Relaxed structures: R-3m PtCoO2(01-12) on Pmn21 Cu2ZnSiS4(010)

5 cells of PtCoO2(01-12) on 2 of Cu2ZnSiS4(010), with [01-1-1] along [001]; the film is strained by +3.5% and −1.0% in the plane and −0.7% along its normal. The learned potential PET-MAD placed the film on the substrate, for up to three pairs of terminations. DFT then relaxed up to 6 Å on each side of the interface, with the rest of the substrate held and the rest of the film rigid, and the same atoms of each slab alone.

The interface (25 Co, 24 Cu, 50 O, 25 Pt, 48 S, 12 Si and 12 Zn atoms), relaxed in r2SCAN+rVV10:
196
Lattice="6.0986 0 0 0 14.566 0 0 0 43.2" pbc="T T F"
S 0.712 1.728 7.073
S 0.714 5.562 7.072
S 0.712 9.011 7.073
S 0.714 12.845 7.072
Cu 2.787 1.819 7.763
Cu 2.786 5.462 7.765
Cu 2.787 9.102 7.763
Cu 2.786 12.745 7.765
S 4.014 0 8.092
S 4.014 7.283 8.092
Si 0.075 0.003 8.157
Si 0.075 7.286 8.157
Zn 0.134 3.647 8.295
Zn 0.134 10.93 8.295
S 3.852 3.641 8.434
S 3.852 10.924 8.434
S 0.755 0.004 10.207
S 0.755 7.287 10.207
Zn 3.095 0.002 10.252
Zn 3.095 7.285 10.252
Si 3.098 3.643 10.434
Si 3.098 10.927 10.434
S 0.959 3.643 10.476
S 0.959 10.926 10.476
Cu 6.093 1.79 11.391
Cu 6.092 5.499 11.389
Cu 6.093 9.073 11.391
Cu 6.092 12.782 11.389
S 3.828 1.901 11.453
S 3.828 5.387 11.452
S 3.828 9.184 11.453
S 3.828 12.67 11.452
S 0.771 1.729 13.552
Cu 3.031 1.84 13.595
Cu 3.031 5.443 13.595
S 0.771 5.554 13.552
S 0.771 9.012 13.552
Cu 3.031 9.123 13.595
Cu 3.031 12.726 13.595
S 0.771 12.837 13.552
S 4.003 0 14.534
S 4.003 7.283 14.534
Si 0.045 0 14.598
Si 0.045 7.283 14.598
Zn 0.037 3.642 14.717
Zn 0.037 10.925 14.717
S 3.802 3.642 14.765
S 3.802 10.925 14.765
S 0.752 0 16.612
S 0.752 7.283 16.612
Zn 3.087 0 16.66
Zn 3.087 7.283 16.66
S 0.954 3.642 16.843
Si 3.094 3.642 16.779
S 0.954 10.925 16.843
Si 3.094 10.925 16.779
Cu 6.08 1.802 17.782
S 3.82 1.912 17.825
S 3.82 5.37 17.825
Cu 6.08 5.481 17.782
Cu 6.08 9.085 17.782
S 3.82 9.195 17.825
S 3.82 12.653 17.825
Cu 6.08 12.764 17.782
S 0.769 1.73 19.896
Cu 3.013 1.849 19.948
Cu 3.013 12.716 19.948
S 0.769 12.833 19.896
Cu 3.046 5.494 20.009
S 0.77 5.571 19.959
S 0.77 8.993 19.96
Cu 3.046 9.07 20.009
S 3.995 -0.001 20.821
Si 0.028 -0.001 20.919
Zn 0.034 3.629 21.065
S 3.8 3.615 21.122
Si 0.059 7.282 21.057
S 4.002 7.282 21.092
Zn 0.034 10.935 21.066
S 3.8 10.95 21.122
S 0.766 0 22.912
Zn 3.057 0 22.921
Si 3.09 3.497 23.132
S 0.769 7.281 23.093
Si 3.09 11.068 23.132
S 0.955 3.504 23.166
S 0.955 11.06 23.167
Zn 3.108 7.283 23.281
Cu 0.006 5.334 24.046
Cu 0.006 9.227 24.043
S 3.884 1.757 24.138
S 3.884 12.809 24.138
S 3.887 5.144 24.223
S 3.888 9.421 24.223
Cu 0.045 1.665 24.301
Cu 0.045 12.901 24.3
O 2.022 0.001 25.802
O 1.994 2.996 25.895
O 1.993 11.573 25.895
O 1.931 5.9 25.994
O 1.931 8.67 25.994
Co 3.101 1.508 26.297
Co 3.1 13.061 26.298
Pt 0.139 0.002 26.381
Co 3.081 4.457 26.371
Co 3.081 10.112 26.371
Pt 0.124 2.976 26.491
Co 3.011 7.285 26.507
Pt 0.124 11.594 26.491
Pt 0.073 5.868 26.559
Pt 0.073 8.702 26.56
O 4.256 0.001 26.822
O 4.245 2.969 26.878
O 4.245 11.6 26.879
O 4.214 5.869 26.963
O 4.214 8.701 26.963
O 2.631 1.452 28.152
O 2.617 4.364 28.217
O 2.617 10.206 28.218
O 2.631 13.118 28.152
O 2.612 7.285 28.311
Co 3.753 0.002 28.663
Pt 0.71 1.443 28.724
Co 3.743 2.91 28.693
Co 3.743 11.66 28.693
Pt 0.71 13.127 28.724
Pt 0.705 4.354 28.778
Co 3.736 5.819 28.754
Pt 0.698 7.285 28.816
Co 3.736 8.75 28.754
Pt 0.705 10.216 28.778
O 4.873 1.453 29.228
O 4.873 13.117 29.228
O 4.865 4.362 29.251
O 4.863 7.285 29.268
O 4.865 10.208 29.251
O 3.238 0.002 30.522
O 3.237 2.91 30.537
O 3.237 11.66 30.537
O 3.237 5.823 30.568
O 3.237 8.747 30.568
Pt 1.311 0.002 31.058
Co 4.36 1.458 31.058
Pt 1.311 2.915 31.058
Co 4.36 4.372 31.058
Pt 1.311 5.829 31.058
Co 4.36 7.285 31.058
Pt 1.311 8.742 31.058
Co 4.36 10.198 31.058
Pt 1.311 11.655 31.058
Co 4.36 13.111 31.058
O 5.476 0.002 31.564
O 5.476 2.915 31.564
O 5.476 5.828 31.564
O 5.476 8.741 31.564
O 5.476 11.654 31.564
O 3.846 1.458 32.864
O 3.846 4.371 32.864
O 3.846 7.285 32.864
O 3.846 10.198 32.864
O 3.846 13.111 32.864
Pt 1.912 1.457 33.342
Pt 1.912 4.37 33.342
Pt 1.912 7.284 33.342
Pt 1.912 10.197 33.342
Pt 1.912 13.11 33.342
Co 4.958 0 33.386
Co 4.958 2.914 33.386
Co 4.958 5.827 33.386
Co 4.958 8.74 33.386
Co 4.958 11.653 33.386
O 6.077 1.457 33.87
O 6.077 4.37 33.87
O 6.077 7.284 33.87
O 6.077 10.197 33.87
O 6.077 13.11 33.87
O 4.467 0 35.225
O 4.467 2.913 35.225
O 4.467 5.826 35.225
O 4.467 8.739 35.225
O 4.467 11.653 35.225
Pt 2.495 0.002 35.616
Pt 2.495 2.915 35.616
Pt 2.495 5.828 35.616
Pt 2.495 8.741 35.616
Pt 2.495 11.655 35.616
Co 5.666 1.454 35.669
Co 5.666 4.367 35.669
Co 5.666 7.281 35.669
Co 5.666 10.194 35.669
Co 5.666 13.107 35.669
O 0.622 2.911 36.164
O 0.622 5.824 36.164
O 0.622 8.737 36.164
O 0.622 11.651 36.164
O 0.622 14.564 36.164

The strained slab of R-3m PtCoO2(01-12) alone (25 Co, 50 O and 25 Pt atoms), relaxed in r2SCAN+rVV10:
100
Lattice="6.0986 0 0 0 14.566 0 0 0 24" pbc="T T F"
O 1.939 0.006 6.867
O 1.939 2.919 6.867
O 1.939 5.832 6.867
O 1.939 8.745 6.867
O 1.939 11.658 6.867
Pt 0.065 0.005 7.43
Co 2.988 1.462 7.371
Pt 0.065 2.918 7.43
Co 2.988 4.375 7.372
Pt 0.065 5.832 7.43
Co 2.988 7.288 7.372
Pt 0.065 8.745 7.43
Co 2.988 10.202 7.372
Pt 0.065 11.658 7.43
Co 2.988 13.115 7.372
O 4.188 0.005 7.833
O 4.188 2.919 7.833
O 4.188 5.832 7.833
O 4.188 8.745 7.833
O 4.188 11.658 7.833
O 2.585 1.462 9.181
O 2.585 4.376 9.181
O 2.585 7.289 9.181
O 2.585 10.202 9.181
O 2.585 13.115 9.181
Co 3.712 0.006 9.66
Pt 0.665 1.462 9.704
Co 3.712 2.919 9.66
Pt 0.665 4.376 9.704
Co 3.712 5.832 9.66
Pt 0.665 7.289 9.704
Co 3.712 8.745 9.66
Pt 0.665 10.202 9.704
Co 3.712 11.659 9.66
Pt 0.665 13.115 9.704
O 4.836 1.463 10.188
O 4.836 4.376 10.188
O 4.836 7.289 10.188
O 4.836 10.202 10.188
O 4.836 13.115 10.188
O 3.203 0.006 11.492
O 3.203 2.92 11.492
O 3.203 5.833 11.492
O 3.203 8.746 11.492
O 3.203 11.659 11.492
Pt 1.275 0.007 12.001
Co 4.324 1.463 12.001
Pt 1.275 2.92 12.001
Co 4.324 4.376 12.001
Pt 1.275 5.833 12.001
Co 4.324 7.289 12.001
Pt 1.275 8.746 12.001
Co 4.324 10.202 12.001
Pt 1.275 11.659 12.001
Co 4.324 13.116 12.001
O 5.44 0.006 12.507
O 5.44 2.919 12.507
O 5.44 5.832 12.507
O 5.44 8.746 12.507
O 5.44 11.659 12.507
O 3.81 1.463 13.806
O 3.81 4.376 13.806
O 3.81 7.289 13.806
O 3.81 10.202 13.806
O 3.81 13.115 13.806
Co 4.922 0.005 14.329
Pt 1.876 1.462 14.285
Co 4.922 2.918 14.329
Pt 1.876 4.375 14.285
Co 4.922 5.831 14.329
Pt 1.876 7.288 14.285
Co 4.922 8.745 14.329
Pt 1.876 10.201 14.285
Co 4.922 11.658 14.329
Pt 1.876 13.114 14.285
O 6.041 1.462 14.813
O 6.041 4.375 14.813
O 6.041 7.288 14.813
O 6.041 10.201 14.813
O 6.041 13.114 14.813
O 4.431 0.004 16.168
O 4.431 2.917 16.168
O 4.431 5.831 16.168
O 4.431 8.744 16.168
O 4.431 11.657 16.168
Pt 2.459 0.006 16.558
Co 5.63 1.459 16.612
Pt 2.459 2.92 16.558
Co 5.63 4.372 16.612
Pt 2.459 5.833 16.558
Co 5.63 7.285 16.612
Pt 2.459 8.746 16.558
Co 5.63 10.198 16.612
Pt 2.459 11.659 16.558
Co 5.63 13.111 16.612
O 0.586 0.002 17.107
O 0.586 2.916 17.107
O 0.586 5.829 17.107
O 0.586 8.742 17.107
O 0.586 11.655 17.107
